Relaxed structures from a DFT study of these cases:
- Al in place of one Si atom in the top plane of the Co/Si-terminated CoSi2(110) surface
- Al in place of one Si atom 1.9 Å below the Co/Si-terminated CoSi2(110) surface
- Al in place of one Si atom 3.8 Å below the Co/Si-terminated CoSi2(110) surface

They can include metastable forms, forms that only their symmetry keeps from distorting, and reference structures, such as a clean host or a free molecule. Many lattices were held, and may come from another functional. Learned potentials proposed many of the starting structures, and made any amorphous part.

A slab (1 Al, 24 Co and 47 Si atoms), relaxed in rev-vdW-DF2 with the first 24 atoms held:
72
Lattice="9.2596 0 0 -3.0865 8.73 0 0 0 23" pbc="T T F"
Si 0.772 1.091 5.5
Co 3.086 1.091 5.5
Si 5.401 1.091 5.5
Co 0 3.274 5.5
Si 2.315 3.274 5.5
Si 6.945 3.274 5.5
Si -0.772 5.456 5.5
Si 3.858 5.456 5.5
Co 6.173 5.456 5.5
Si 0.772 7.639 5.5
Co 3.086 7.639 5.5
Si 5.402 7.639 5.5
Co 0 0 7.39
Si 2.315 0 7.39
Si 6.945 0 7.39
Si -0.772 2.183 7.39
Si 3.858 2.183 7.39
Co 6.173 2.183 7.39
Si 0.772 4.365 7.39
Co 3.087 4.365 7.39
Si 5.401 4.365 7.39
Si -2.315 6.548 7.39
Co 0 6.548 7.39
Si 2.315 6.548 7.39
Si 0.772 1.09 9.286
Co 3.087 1.091 9.281
Si 5.404 1.092 9.286
Co 0.001 3.275 9.298
Si 2.315 3.275 9.287
Si 6.943 3.274 9.286
Si -0.771 5.457 9.287
Si 3.857 5.456 9.286
Co 6.173 5.457 9.281
Si 0.772 7.638 9.286
Co 3.086 7.638 9.291
Si 5.401 7.641 9.286
Si 6.944 0 11.18
Co 9.257 0.004 11.181
Si 3.862 2.194 11.161
Co 6.178 2.181 11.181
Si 8.486 2.18 11.178
Si 0.772 4.366 11.193
Co 3.084 4.367 11.176
Si 5.397 4.36 11.162
Co 0.002 6.546 11.176
Si 2.312 6.544 11.179
Si -2.306 6.556 11.161
Si -0.775 8.725 11.161
Co 3.089 1.099 13.009
Co 6.18 5.461 13.009
Si 0.774 1.073 13.1
Si 5.402 1.097 13.1
Co -0.012 3.257 13.064
Si 2.331 3.291 13.119
Si 6.927 3.271 13.1
Si -0.761 5.477 13.119
Si 3.865 5.452 13.09
Si 0.766 7.644 13.09
Co 3.084 7.636 13.051
Si 5.407 7.641 13.1
Si 2.314 0.066 14.925
Si 8.438 2.112 14.871
Si 3.829 2.174 14.924
Si 5.464 4.387 14.925
Si 2.3 6.527 14.939
Si 6.946 6.518 14.924
Si 3.851 8.72 14.947
Co 6.148 2.174 14.976
Al 0.772 4.366 15.026
Co 3.18 4.382 14.977
Co -0.015 6.642 14.977
Co 6.173 8.704 14.975

A slab (1 Al, 24 Co and 47 Si atoms), relaxed in rev-vdW-DF2 with the first 24 atoms held:
72
Lattice="9.2596 0 0 -3.0865 8.73 0 0 0 23" pbc="T T F"
Si 0.772 1.091 5.5
Co 3.086 1.091 5.5
Si 5.401 1.091 5.5
Co 0 3.274 5.5
Si 2.315 3.274 5.5
Si 6.945 3.274 5.5
Si -0.772 5.456 5.5
Si 3.858 5.456 5.5
Co 6.173 5.456 5.5
Si 0.772 7.639 5.5
Co 3.086 7.639 5.5
Si 5.402 7.639 5.5
Co 0 0 7.39
Si 2.315 0 7.39
Si 6.945 0 7.39
Si -0.772 2.183 7.39
Si 3.858 2.183 7.39
Co 6.173 2.183 7.39
Si 0.772 4.365 7.39
Co 3.087 4.365 7.39
Si 5.401 4.365 7.39
Si -2.315 6.548 7.39
Co 0 6.548 7.39
Si 2.315 6.548 7.39
Si 0.776 1.095 9.282
Co 3.089 1.093 9.291
Si 5.405 1.094 9.289
Co 0.002 3.275 9.291
Si 2.316 3.274 9.287
Si 6.949 3.267 9.29
Co 6.173 5.447 9.282
Si -0.769 5.459 9.289
Si 3.856 5.451 9.289
Si 0.766 7.639 9.29
Co 3.079 7.635 9.282
Si 5.391 7.622 9.263
Co 6.156 8.702 11.122
Si 2.312 0.007 11.191
Si 6.949 0.003 11.167
Si -0.761 2.179 11.191
Si 3.871 2.186 11.174
Co 6.182 2.183 11.183
Si 0.774 4.375 11.174
Co 3.086 4.361 11.179
Si 5.4 4.36 11.174
Si -2.31 6.55 11.168
Si 2.314 6.542 11.174
Co 0.001 6.554 11.183
Co 6.17 5.464 13.035
Co 3.1 7.635 13.035
Al 0.773 1.088 13.099
Co 3.164 1.091 13.068
Si 5.453 1.1 13.115
Co -0.021 3.343 13.068
Si 2.323 3.279 13.105
Si 6.933 3.279 13.105
Si 3.856 5.447 13.102
Si -0.776 5.504 13.115
Si 0.785 7.626 13.105
Si 5.419 7.657 13.113
Si 3.895 2.229 14.902
Si 8.483 2.153 14.898
Si 0.808 4.412 14.902
Si 5.425 4.379 14.943
Si 6.937 6.527 14.949
Si 2.325 6.571 14.942
Si -0.792 8.712 14.897
Si 3.847 8.712 14.948
Co 6.196 2.189 14.993
Co 3.104 4.384 14.98
Co 0.004 6.568 14.993
Co 6.15 8.692 15.052

A slab (1 Al, 24 Co and 47 Si atoms), relaxed in rev-vdW-DF2 with the first 24 atoms held:
72
Lattice="9.2596 0 0 -3.0865 8.73 0 0 0 23" pbc="T T F"
Si 0.772 1.091 5.5
Co 3.086 1.091 5.5
Si 5.401 1.091 5.5
Co 0 3.274 5.5
Si 2.315 3.274 5.5
Si 6.945 3.274 5.5
Si -0.772 5.456 5.5
Si 3.858 5.456 5.5
Co 6.173 5.456 5.5
Si 0.772 7.639 5.5
Co 3.086 7.639 5.5
Si 5.402 7.639 5.5
Co 0 0 7.39
Si 2.315 0 7.39
Si 6.945 0 7.39
Si -0.772 2.183 7.39
Si 3.858 2.183 7.39
Co 6.173 2.183 7.39
Si 0.772 4.365 7.39
Co 3.087 4.365 7.39
Si 5.401 4.365 7.39
Si -2.315 6.548 7.39
Co 0 6.548 7.39
Si 2.315 6.548 7.39
Si 0.773 1.097 9.285
Co 3.089 1.095 9.283
Si 5.406 1.097 9.291
Co 0.004 3.279 9.283
Si 2.319 3.28 9.291
Si 6.946 3.272 9.29
Co 6.158 5.434 9.264
Si -0.771 5.465 9.3
Si 3.857 5.457 9.29
Si 0.776 7.642 9.285
Co 3.091 7.644 9.284
Si 5.409 7.642 9.3
Si 6.943 0.012 11.174
Co -0.02 0.063 11.188
Si 3.864 2.19 11.171
Co 6.169 2.192 11.19
Si 8.476 2.207 11.173
Si 0.784 4.368 11.174
Co 3.097 4.365 11.19
Si 5.409 4.375 11.2
Co 0.067 6.55 11.189
Si 2.342 6.545 11.173
Al -2.313 6.55 11.213
Si -0.78 8.719 11.171
Co 3.091 1.097 13.024
Co -0.003 3.279 13.042
Co 3.093 7.638 13.044
Si 0.773 1.093 13.113
Si 5.405 1.098 13.109
Si 6.941 3.247 13.122
Si 2.319 3.28 13.109
Si 3.835 5.443 13.121
Si -0.754 5.47 13.108
Si 0.773 7.641 13.113
Si 5.41 7.659 13.107
Co 6.148 5.42 13.169
Si -0.775 2.201 14.94
Si 5.335 4.272 14.926
Si 0.741 4.37 14.935
Si 2.332 6.548 14.938
Si -2.265 6.618 14.893
Si 3.876 8.705 14.932
Co 0.014 0.022 14.989
Si 2.343 0.038 14.955
Si 3.834 2.148 14.962
Co 6.171 2.148 14.995
Co 3.054 4.351 14.995
Co 0.017 6.567 14.989
